Relaxed structures: Fm-3m KF(100) on Pca21 Bi2MoO6(100)

6 cells of KF(100) on 1 of Bi2MoO6(100), with [001] along [001]; the film is strained by +3.7% and +2.2% in the plane and −0.9% along its normal. The learned potential PET-MAD placed the film on the substrate, for up to three pairs of terminations. DFT then relaxed up to 6 Å on each side of the interface, with the rest of the substrate held and the rest of the film rigid, and the same atoms of each slab alone.

The interface (28 Bi, 42 F, 42 K, 14 Mo and 84 O atoms), relaxed in r2SCAN+rVV10:
210
Lattice="5.4732 0 0 0 16.1837 0 0 0 50.4" pbc="T T F"
O 1.388 3.936 6.703
O 3.586 8.004 6.784
O 0.902 16.088 6.815
O 0.733 13.335 7.119
O 3.848 11.896 7.166
O 3.807 5.182 7.397
Bi 5.079 6.893 7.611
Bi 2.241 14.816 7.682
Mo 2.512 4.048 7.982
Mo 5.298 12.094 8.069
O 0.443 10.417 8.245
Bi 0.128 1.257 8.273
O 2.944 2.338 8.319
Bi 2.868 9.384 8.278
O 1.526 4.748 9.302
O 1.915 12.646 9.32
O 4.346 7.994 9.363
O 1.549 16.076 9.384
O 4.31 16.15 9.439
O 1.623 8.059 9.483
O 4.697 12.695 9.645
O 4.221 4.329 9.86
O 0.606 2.365 10.361
O 3.387 10.49 10.357
Bi 2.805 1.182 10.701
Bi 0.122 9.237 10.74
Mo 2.813 12.214 10.77
Mo 0.114 4.093 10.898
Bi 2.712 6.739 10.94
Bi 5.445 14.879 10.97
O 0.563 5.871 11.316
O 3.238 13.934 11.312
O 1.498 11.825 11.888
O 2.051 3.772 11.976
O 1.563 0.031 12.14
O 4.346 8.113 12.142
O 4.282 0.02 12.262
O 1.613 8.12 12.251
O 4.769 3.781 12.45
O 4.203 11.854 12.547
O 0.512 13.889 13.208
O 3.339 5.826 13.277
Mo 2.839 4.055 13.532
Bi 0.076 6.828 13.485
Bi 2.755 14.916 13.466
Mo 0.102 12.129 13.627
Bi 0.018 1.268 13.693
Bi 2.813 9.356 13.675
O 0.602 10.358 13.882
O 3.249 2.294 13.952
O 1.467 4.33 14.613
O 2.032 12.403 14.71
O 4.35 8.064 14.909
O 1.545 16.163 14.898
O 1.613 8.064 14.988
O 4.282 16.163 14.999
O 4.769 12.403 15.187
O 4.203 4.33 15.284
O 0.512 2.294 15.945
O 3.339 10.358 16.015
Bi 2.755 1.268 16.203
Bi 0.076 9.356 16.222
Mo 2.839 12.129 16.269
Mo 0.102 4.055 16.364
Bi 2.813 6.828 16.412
Bi 0.018 14.916 16.43
O 0.602 5.826 16.619
O 3.249 13.889 16.689
O 1.467 11.854 17.35
O 2.032 3.781 17.447
O 1.545 0.02 17.635
O 4.35 8.12 17.646
O 4.282 0.02 17.736
O 1.613 8.12 17.725
O 4.769 3.781 17.924
O 4.203 11.854 18.021
O 0.512 13.889 18.682
O 3.339 5.826 18.752
Bi 2.755 14.916 18.94
Mo 2.839 4.055 19.006
Bi 0.076 6.828 18.959
Bi 2.813 9.356 19.149
Mo 0.102 12.129 19.102
Bi 0.018 1.268 19.168
O 3.249 2.294 19.426
O 0.602 10.358 19.356
O 1.467 4.33 20.087
O 2.032 12.403 20.184
O 4.342 8.031 20.416
O 1.544 16.145 20.41
O 1.619 8.052 20.465
O 4.302 16.152 20.48
O 4.772 12.404 20.646
O 4.219 4.369 20.749
O 3.288 10.303 21.336
O 0.472 2.271 21.373
Bi 2.724 1.293 21.693
Bi 5.468 9.402 21.7
Mo 2.864 12.075 21.733
Mo 0.055 3.996 21.876
Bi 2.82 6.932 21.898
Bi 0.051 15.022 21.931
O 0.667 5.725 22.237
O 3.353 13.798 22.275
O 1.604 11.809 22.913
O 1.959 3.518 23.054
O 1.548 0.074 23.213
O 4.251 0.077 23.199
O 1.561 8.163 23.2
O 4.321 8.16 23.207
O 4.43 11.451 23.223
O 4.629 3.692 23.349
Bi 0.166 6.882 24.324
Bi 2.876 14.979 24.336
O 0.181 13.887 24.409
O 3.002 5.791 24.593
Mo 2.505 4.083 24.654
Mo 5.177 12.19 24.653
Bi 2.346 9.543 25.027
Bi 5.075 1.464 25.067
O 1.011 4.124 25.521
O 0.886 11.1 25.503
O 3.511 2.878 25.586
O 3.802 12.314 25.686
O 3.724 0.103 25.801
O 0.926 8.275 25.768
F 2.772 9.609 27.244
F 0.019 1.547 27.286
K 2.573 1.472 27.828
K 2.353 6.729 27.757
K 5.318 9.588 27.823
K 5.053 14.773 27.773
K 5.165 4.246 27.852
K 2.408 12.316 27.903
F 5.021 6.832 27.964
F 2.239 14.903 27.973
F 2.499 4.174 28.075
F 5.265 12.218 28.128
F 2.503 1.441 30.483
K 5.24 1.448 30.51
F 5.209 4.09 30.516
K 5.167 6.824 30.498
F 2.421 6.91 30.474
K 2.506 9.536 30.523
F 5.242 9.528 30.485
F 2.475 12.178 30.537
K 2.418 14.92 30.505
F 5.141 14.999 30.48
K 2.468 4.17 30.553
K 5.202 12.259 30.582
K 2.468 1.447 33.132
F 5.205 1.447 33.132
F 2.468 4.144 33.132
K 5.205 4.144 33.132
K 2.468 6.842 33.132
F 5.205 6.842 33.132
F 2.468 9.539 33.132
K 5.205 9.539 33.132
K 2.468 12.236 33.132
F 5.205 12.236 33.132
F 2.468 14.934 33.132
K 5.205 14.934 33.132
F 2.468 1.447 35.747
K 5.205 1.447 35.747
K 2.468 4.144 35.747
F 5.205 4.144 35.747
F 2.468 6.842 35.747
K 5.205 6.842 35.747
K 2.468 9.539 35.747
F 5.205 9.539 35.747
F 2.468 12.236 35.747
K 5.205 12.236 35.747
K 2.468 14.934 35.747
F 5.205 14.934 35.747
K 2.468 1.447 38.362
F 5.205 1.447 38.362
F 2.468 4.144 38.362
K 5.205 4.144 38.362
K 2.468 6.842 38.362
F 5.205 6.842 38.362
F 2.468 9.539 38.362
K 5.205 9.539 38.362
K 2.468 12.236 38.362
F 5.205 12.236 38.362
F 2.468 14.934 38.362
K 5.205 14.934 38.362
F 2.464 1.449 40.994
K 5.215 1.455 40.982
F 5.201 4.146 40.994
K 2.478 4.152 40.982
F 2.464 6.844 40.994
K 5.215 6.849 40.982
K 2.478 9.547 40.982
F 5.201 9.541 40.994
F 2.464 12.238 40.994
K 5.215 12.244 40.982
K 2.478 14.941 40.982
F 5.201 14.936 40.994
K 2.468 1.447 43.6
F 5.203 1.445 43.58
F 2.466 4.142 43.58
K 5.204 4.144 43.6
K 2.468 6.841 43.6
F 5.203 6.839 43.58
F 2.466 9.536 43.58
K 5.204 9.539 43.6
K 2.468 12.236 43.6
F 5.203 12.234 43.58
F 2.466 14.931 43.58
K 5.204 14.933 43.6

The strained slab of Fm-3m KF(100) alone (42 F and 42 K atoms), relaxed in r2SCAN+rVV10:
84
Lattice="5.4732 0 0 0 16.1837 0 0 0 28.8" pbc="T T F"
K 2.49 1.436 6.548
K 5.227 4.133 6.548
K 2.49 6.831 6.548
K 5.227 9.528 6.548
K 2.49 12.225 6.548
K 5.227 14.923 6.548
F 5.226 1.436 6.565
F 2.49 4.133 6.565
F 5.226 6.83 6.565
F 2.49 9.527 6.565
F 5.226 12.225 6.565
F 2.49 14.922 6.565
F 2.489 1.436 9.159
K 5.227 1.436 9.169
K 2.49 4.133 9.169
F 5.226 4.133 9.159
F 2.489 6.831 9.159
K 5.227 6.831 9.169
K 2.49 9.528 9.169
F 5.226 9.528 9.159
F 2.489 12.225 9.159
K 5.227 12.225 9.169
K 2.49 14.923 9.169
F 5.226 14.923 9.159
K 2.491 1.436 11.784
F 5.227 1.436 11.784
F 2.491 4.133 11.784
K 5.227 4.133 11.784
K 2.491 6.83 11.784
F 5.227 6.83 11.784
F 2.491 9.528 11.784
K 5.227 9.528 11.784
K 2.491 12.225 11.784
F 5.227 12.225 11.784
F 2.491 14.922 11.784
K 5.227 14.922 11.784
F 2.491 1.436 14.399
K 5.227 1.436 14.399
K 2.491 4.133 14.399
F 5.227 4.133 14.399
F 2.491 6.83 14.399
K 5.227 6.83 14.399
K 2.491 9.528 14.399
F 5.227 9.528 14.399
F 2.491 12.225 14.399
K 5.227 12.225 14.399
K 2.491 14.922 14.399
F 5.227 14.922 14.399
K 2.491 1.436 17.015
F 5.227 1.436 17.015
F 2.491 4.133 17.015
K 5.227 4.133 17.015
K 2.491 6.83 17.015
F 5.227 6.83 17.015
F 2.491 9.528 17.015
K 5.227 9.528 17.015
K 2.491 12.225 17.015
F 5.227 12.225 17.015
F 2.491 14.922 17.015
K 5.227 14.922 17.015
F 2.487 1.438 19.647
K 5.237 1.444 19.635
K 2.501 4.141 19.635
F 5.223 4.135 19.647
F 2.487 6.832 19.647
K 5.237 6.838 19.635
K 2.501 9.535 19.635
F 5.223 9.53 19.647
F 2.487 12.227 19.647
K 5.237 12.233 19.635
K 2.501 14.93 19.635
F 5.223 14.924 19.647
F 5.225 1.433 22.233
F 2.489 4.131 22.233
F 5.225 6.828 22.233
F 2.489 9.525 22.233
F 5.225 12.223 22.233
F 2.489 14.92 22.233
K 2.49 1.436 22.253
K 5.227 4.133 22.253
K 2.49 6.83 22.253
K 5.227 9.527 22.253
K 2.49 12.225 22.253
K 5.227 14.922 22.253

The interface (28 Bi, 42 F, 42 K, 14 Mo and 84 O atoms), relaxed in r2SCAN+rVV10:
210
Lattice="5.4732 0 0 0 16.1837 0 0 0 50.4" pbc="T T F"
O 1.624 3.781 6.84
O 3.43 8.178 6.947
O 3.705 16.052 7.037
O 3.981 12.137 7.219
O 3.804 5.355 7.549
O 0.824 13.597 7.52
Bi 5.026 7.144 7.679
Bi 5.065 1.064 8.082
O 0.509 10.443 8.106
Mo 2.658 4.096 8.151
Mo 5.419 12.181 8.17
Bi 2.826 14.689 8.369
O 3.338 2.436 8.548
Bi 2.803 9.565 8.454
O 1.557 4.737 9.386
O 1.487 16.095 9.37
O 4.358 8.046 9.5
O 1.954 12.257 9.48
O 1.628 8.136 9.592
O 4.222 16.116 9.689
O 4.722 12.564 9.799
O 4.208 4.489 10.036
O 0.53 2.418 10.405
O 3.418 10.359 10.691
Bi 2.562 1.271 10.767
Bi 0.109 9.263 10.904
Mo 0.1 4.115 11.035
Bi 2.722 6.794 11.034
Mo 2.841 12.104 10.978
Bi 5.439 14.885 11.148
O 3.192 13.905 11.356
O 0.62 5.869 11.45
O 2.038 3.732 12.121
O 1.507 11.815 12.104
O 1.528 0.029 12.263
O 4.361 8.111 12.285
O 4.282 0.02 12.403
O 1.613 8.12 12.392
O 4.769 3.781 12.591
O 4.203 11.854 12.688
O 0.512 13.889 13.349
O 3.339 5.826 13.419
Bi 0.076 6.828 13.626
Bi 2.755 14.916 13.607
Mo 2.839 4.055 13.673
Bi 0.018 1.268 13.835
Bi 2.813 9.356 13.816
Mo 0.102 12.129 13.769
O 0.602 10.358 14.023
O 3.249 2.294 14.093
O 1.467 4.33 14.754
O 2.032 12.403 14.851
O 1.545 16.163 15.039
O 1.613 8.064 15.129
O 4.35 8.064 15.05
O 4.282 16.163 15.14
O 4.769 12.403 15.328
O 4.203 4.33 15.425
O 0.512 2.294 16.086
O 3.339 10.358 16.156
Bi 2.755 1.268 16.345
Bi 0.076 9.356 16.363
Mo 2.839 12.129 16.411
Mo 0.102 4.055 16.506
Bi 2.813 6.828 16.553
Bi 0.018 14.916 16.572
O 0.602 5.826 16.76
O 3.249 13.889 16.83
O 1.467 11.854 17.491
O 2.032 3.781 17.588
O 1.545 0.02 17.776
O 4.35 8.12 17.787
O 4.282 0.02 17.877
O 1.613 8.12 17.866
O 4.769 3.781 18.066
O 4.203 11.854 18.162
O 0.512 13.889 18.823
O 3.339 5.826 18.893
Mo 2.839 4.055 19.148
Bi 0.076 6.828 19.1
Bi 2.755 14.916 19.082
Mo 0.102 12.129 19.243
Bi 0.018 1.268 19.309
Bi 2.813 9.356 19.29
O 0.602 10.358 19.498
O 3.249 2.294 19.567
O 1.467 4.33 20.228
O 2.032 12.403 20.325
O 1.526 16.169 20.495
O 1.635 8.034 20.581
O 4.344 8.012 20.561
O 4.273 0.001 20.701
O 4.242 4.349 20.835
O 4.764 12.445 20.781
O 3.342 10.292 21.425
O 0.499 2.274 21.548
Bi 2.67 1.34 21.782
Bi 5.472 9.387 21.851
Mo 2.87 12.057 21.869
Mo 0.101 4.062 21.968
Bi 2.832 6.909 21.995
Bi 5.419 15.011 22.153
O 0.648 5.83 22.261
O 3.281 13.745 22.499
O 2.018 3.694 23.038
O 1.607 11.628 23.007
O 1.571 0.023 23.206
O 1.601 8.15 23.305
O 4.46 11.416 23.312
O 4.343 8.138 23.399
O 4.694 3.858 23.451
O 4.33 0.039 23.714
O 0.601 13.748 24.405
Bi 0.196 6.794 24.452
Mo 2.61 4.016 24.716
Mo 5.343 12.124 24.68
Bi 2.595 15.001 24.714
Bi 0.128 1.439 24.904
O 3.224 5.691 24.909
Bi 2.468 9.406 25.045
O 3.406 2.562 25.365
O 0.889 10.908 25.531
O 1.081 4.059 25.552
O 4.02 12.475 25.723
O 1.35 0.029 25.869
O 1.122 8.114 25.876
F 5.139 1.484 27.139
F 2.942 9.552 27.312
K 2.503 6.604 27.713
K 0.048 14.715 27.717
K 2.584 1.439 27.751
K 5.229 4.146 27.816
K 0.028 9.492 27.836
F 2.901 14.802 27.786
F 5.139 6.718 27.922
K 2.742 12.193 27.932
F 2.598 4.044 28.02
F 0.138 12.158 28.105
F 2.649 1.351 30.421
K 5.35 6.743 30.447
F 2.598 6.819 30.437
K 2.724 14.851 30.407
F 5.466 14.932 30.411
K 5.383 1.379 30.452
F 5.366 4.008 30.471
K 2.626 4.094 30.503
K 2.707 9.448 30.454
F 5.441 9.454 30.458
F 2.729 12.119 30.514
K 5.452 12.182 30.547
K 2.674 1.371 33.08
F 5.411 1.371 33.08
F 2.674 4.069 33.08
K 5.411 4.069 33.08
K 2.674 6.766 33.08
F 5.411 6.766 33.08
F 2.674 9.463 33.08
K 5.411 9.463 33.08
K 2.674 12.161 33.08
F 5.411 12.161 33.08
F 2.674 14.858 33.08
K 5.411 14.858 33.08
F 2.674 1.371 35.695
K 5.411 1.371 35.695
K 2.674 4.069 35.695
F 5.411 4.069 35.695
F 2.674 6.766 35.695
K 5.411 6.766 35.695
K 2.674 9.463 35.695
F 5.411 9.463 35.695
F 2.674 12.161 35.695
K 5.411 12.161 35.695
K 2.674 14.858 35.695
F 5.411 14.858 35.695
K 2.674 1.371 38.31
F 5.411 1.371 38.31
F 2.674 4.069 38.31
K 5.411 4.069 38.31
K 2.674 6.766 38.31
F 5.411 6.766 38.31
F 2.674 9.463 38.31
K 5.411 9.463 38.31
K 2.674 12.161 38.31
F 5.411 12.161 38.31
F 2.674 14.858 38.31
K 5.411 14.858 38.31
F 2.67 1.373 40.942
K 5.421 1.379 40.93
K 2.684 4.076 40.93
F 5.407 4.071 40.942
F 2.67 6.768 40.942
K 5.421 6.774 40.93
K 2.684 9.471 40.93
F 5.407 9.465 40.942
F 2.67 12.162 40.942
K 5.421 12.168 40.93
K 2.684 14.866 40.93
F 5.407 14.86 40.942
K 2.674 1.371 43.548
F 5.409 1.369 43.529
F 2.672 4.066 43.529
K 5.41 4.068 43.548
K 2.674 6.766 43.548
F 5.409 6.763 43.529
F 2.672 9.461 43.529
K 5.41 9.463 43.548
K 2.674 12.16 43.548
F 5.409 12.158 43.529
F 2.672 14.855 43.529
K 5.41 14.858 43.548

The interface (28 Bi, 42 F, 42 K, 14 Mo and 84 O atoms), relaxed in r2SCAN+rVV10:
210
Lattice="5.4732 0 0 0 16.1837 0 0 0 51.84" pbc="T T F"
O 0.641 2.631 6.792
O 3.973 4.407 6.838
Bi 2.608 1.427 7.728
Mo 5.419 3.985 7.69
O 0.845 5.534 7.884
Bi 2.945 6.802 7.922
O 1.353 0.148 8.797
O 2.049 3.17 8.937
O 4.317 8.051 8.998
O 3.936 0.397 9.064
O 1.659 8 9.075
O 4.774 3.413 9.281
O 4.006 11.87 9.446
O 0.697 13.583 9.589
O 3.322 5.587 9.656
Bi 2.605 14.966 10.059
Bi 0.158 6.933 10.276
Bi 5.423 1.206 10.413
Mo 2.899 3.902 10.396
Bi 2.876 9.364 10.397
Mo 5.433 12.153 10.382
O 0.657 10.473 10.54
O 3.328 2.275 11.027
O 1.552 4.372 11.403
O 2 12.529 11.552
O 1.579 16.036 11.624
O 4.366 8.083 11.707
O 1.621 8.087 11.767
O 4.278 16.048 11.768
O 4.264 4.445 12.006
O 4.766 12.605 11.983
O 0.501 2.339 12.72
O 3.389 10.415 12.704
Bi 2.804 1.132 13.013
Bi 0.058 9.381 13.026
Mo 2.824 12.169 13.043
Mo 0.102 4.055 13.171
Bi 2.813 6.828 13.219
Bi 0.018 14.916 13.238
O 0.602 5.826 13.426
O 3.249 13.889 13.496
O 1.467 11.854 14.157
O 2.032 3.781 14.254
O 1.545 0.02 14.442
O 4.282 0.02 14.543
O 1.613 8.12 14.532
O 4.35 8.12 14.453
O 4.769 3.781 14.731
O 4.203 11.854 14.828
O 0.512 13.889 15.489
O 3.339 5.826 15.559
Bi 2.755 14.916 15.748
Mo 2.839 4.055 15.814
Bi 0.076 6.828 15.766
Mo 0.102 12.129 15.909
Bi 0.018 1.268 15.975
Bi 2.813 9.356 15.956
O 3.249 2.294 16.233
O 0.602 10.358 16.163
O 1.467 4.33 16.894
O 2.032 12.403 16.991
O 4.35 8.064 17.19
O 1.545 16.163 17.179
O 1.613 8.064 17.269
O 4.282 16.163 17.28
O 4.769 12.403 17.468
O 4.203 4.33 17.565
O 0.512 2.294 18.226
O 3.339 10.358 18.296
Bi 2.755 1.268 18.485
Bi 0.076 9.356 18.503
Mo 0.102 4.055 18.646
Mo 2.839 12.129 18.551
Bi 2.813 6.828 18.693
Bi 0.018 14.916 18.712
O 0.602 5.826 18.901
O 3.249 13.889 18.97
O 1.467 11.854 19.631
O 2.032 3.781 19.728
O 1.545 0.02 19.916
O 4.35 8.12 19.927
O 4.282 0.02 20.017
O 1.613 8.12 20.006
O 4.769 3.781 20.206
O 4.203 11.854 20.302
O 3.339 5.826 21.033
O 0.512 13.889 20.963
Bi 0.038 6.836 21.232
Bi 2.694 14.783 21.218
Mo 2.838 4.046 21.286
Bi 0.024 1.124 21.438
Bi 2.794 9.377 21.437
Mo 0.06 12.173 21.446
O 3.229 2.307 21.713
O 0.672 10.459 21.79
O 1.485 4.399 22.395
O 4.337 8.084 22.707
O 1.937 12.726 22.661
O 1.514 15.971 22.728
O 1.619 8.105 22.764
O 4.291 16.01 22.836
O 4.639 12.538 22.886
O 4.257 4.354 22.971
O 0.54 2.232 23.537
O 3.335 10.417 23.899
Bi 2.716 1.134 24.031
Mo 0.125 3.93 24.014
Bi 0.137 9.349 24.1
Bi 2.875 6.965 24.178
Mo 2.651 12.078 24.198
Bi 5.463 14.955 24.333
O 0.529 5.678 24.633
O 2.1 3.578 25.044
O 3.514 13.309 25.117
O 1.238 11.727 25.151
O 1.33 0.191 25.427
O 4.357 8.015 25.449
O 4.73 3.408 25.491
O 1.562 8.074 25.47
O 4.192 0.11 25.604
Bi 0.192 6.732 26.487
Bi 5.417 1.448 26.631
Mo 2.661 3.924 26.711
O 3.511 5.509 26.788
O 3.289 2.369 27.356
O 1.087 4.259 27.373
F 5.362 0.784 28.922
K 2.549 11.854 29.162
K 5.286 14.344 29.203
K 2.611 0.858 29.34
K 2.645 6.646 29.307
F 5.363 6.683 29.323
K 5.294 9.318 29.338
F 2.555 9.24 29.417
F 5.288 11.847 29.415
F 2.555 14.49 29.425
F 2.753 4.037 29.473
K 5.284 4.016 29.505
F 2.595 1.105 31.918
K 5.332 1.067 31.945
F 2.569 11.892 31.94
F 5.308 14.63 31.904
K 2.599 3.83 31.992
F 5.352 3.757 32.009
F 2.602 6.515 31.957
K 5.34 6.565 31.96
K 2.575 9.235 31.959
F 5.309 9.204 31.963
K 5.308 11.896 31.959
K 2.572 14.524 31.958
K 2.588 1.107 34.575
F 5.325 1.107 34.575
F 2.588 3.805 34.575
K 5.325 3.805 34.575
K 2.588 6.502 34.575
F 5.325 6.502 34.575
F 2.588 9.199 34.575
K 5.325 9.199 34.575
K 2.588 11.896 34.575
F 5.325 11.896 34.575
F 2.588 14.594 34.575
K 5.325 14.594 34.575
F 2.588 1.107 37.19
K 5.325 1.107 37.19
K 2.588 3.805 37.19
F 5.325 3.805 37.19
F 2.588 6.502 37.19
K 5.325 6.502 37.19
K 2.588 9.199 37.19
F 5.325 9.199 37.19
F 2.588 11.896 37.19
K 5.325 11.896 37.19
K 2.588 14.594 37.19
F 5.325 14.594 37.19
K 2.588 1.107 39.805
F 5.325 1.107 39.805
F 2.588 3.805 39.805
K 5.325 3.805 39.805
K 2.588 6.502 39.805
F 5.325 6.502 39.805
F 2.588 9.199 39.805
K 5.325 9.199 39.805
K 2.588 11.896 39.805
F 5.325 11.896 39.805
F 2.588 14.594 39.805
K 5.325 14.594 39.805
F 2.584 1.109 42.437
K 5.335 1.115 42.425
K 2.598 3.812 42.425
F 5.321 3.807 42.437
F 2.584 6.504 42.437
K 5.335 6.51 42.425
K 2.598 9.207 42.425
F 5.321 9.201 42.437
F 2.584 11.899 42.437
K 5.335 11.904 42.425
K 2.598 14.601 42.425
F 5.321 14.596 42.437
K 2.588 1.107 45.043
F 5.323 1.105 45.023
F 2.586 3.802 45.023
K 5.324 3.804 45.043
K 2.588 6.502 45.043
F 5.323 6.499 45.023
F 2.586 9.197 45.023
K 5.324 9.199 45.043
K 2.588 11.896 45.043
F 5.323 11.894 45.023
F 2.586 14.591 45.023
K 5.324 14.594 45.043
